Computed properties of Cs2PbF2Br2Cl2 (Fmmm)

Cs2PbF2Br2Cl2 was built from Cs2GeF2Cl4 (I4/mmm; itself a constructed crystal) by replacing 50% of the Cl by Br in an ordered pattern, then replacing Ge by Pb.

How was it computed?
The geometry is from HSE06 (VASP, 520 eV cutoff) under symmetry constraints. Values from r2SCAN (VASP) follow a separate relaxation.

Computing times, on virtual CPUs of a shared Intel Xeon server
Method | k-points | One run
HSE06 (VASP) | 2×2×2 | 12 min on 2 CPUs
r2SCAN (VASP) | 5×5×5 | 3.5 min on 8 CPUs
TM (VASP) | 5×5×5 | 7.2 min on 4 CPUs
LC-ωPBE (VASP) | 3×3×3 | 3.7 min on 16 CPUs
One run is the wall time to compute the 9-atom cell from scratch, at fixed geometry with those k-points, plus any analysis of its bands, orbitals and charges, which differs between methods. Semilocal runs correct the energies, forces and stresses of HSE06 (VASP) for a coarse k-mesh, and a single run's time leaves them out.

A machine-learned potential finds that this structure, once disturbed, distorts and gains at least 20 meV per atom. Spin-orbit coupling is left out of the properties listed below, though the crystal holds Pb. The formation energy's elemental references include the Br2 molecule. The HSE06 k-mesh is coarse, which can put its gap about 0.05 eV off.

Where are the atoms?
The crystal is orthorhombic (Fmmm). Its primitive cell in POSCAR format:
Cs2PbF2Br2Cl2
1.0
-3.8611 3.8611 5.3739
3.8611 -3.8611 5.3739
3.6025 3.6025 -5.3739
F Br Cl Pb Cs
2 2 2 1 2
Direct
0.1951 0.1951 0
0.8049 0.8049 0
0.2598 0.2598 0.5195
0.7402 0.7402 0.4805
0.2324 0.7676 0
0.7676 0.2324 0
0 0 0
0.75 0.25 0.5
0.25 0.75 0.5

What is known of its stability?
At 0 K, the machine-learned potential PET-MAD-S 1.6 finds it unstable, with imaginary vibration at the zone centre (down to 39i cm⁻¹).

What does the calculation predict?
Band gap (eV): HSE06 gives 2.75, r2SCAN gives 1.65
Formation energy (eV/atom): HSE06 gives −1.705, r2SCAN gives −1.862
Volume per atom (Å³): HSE06 gives 33.22, r2SCAN gives 31.71
Harmonic-mean electron mass (m_e): r2SCAN gives 0.590

In HSE06 the gap is direct; the valence edge is mainly Br p and Cl p. LC-ωPBE typically makes a semiconductor's gap 4.5 eV too wide. The hybrid LC-ωPBE in the program VASP disagrees on the band gap, giving 7.77 eV.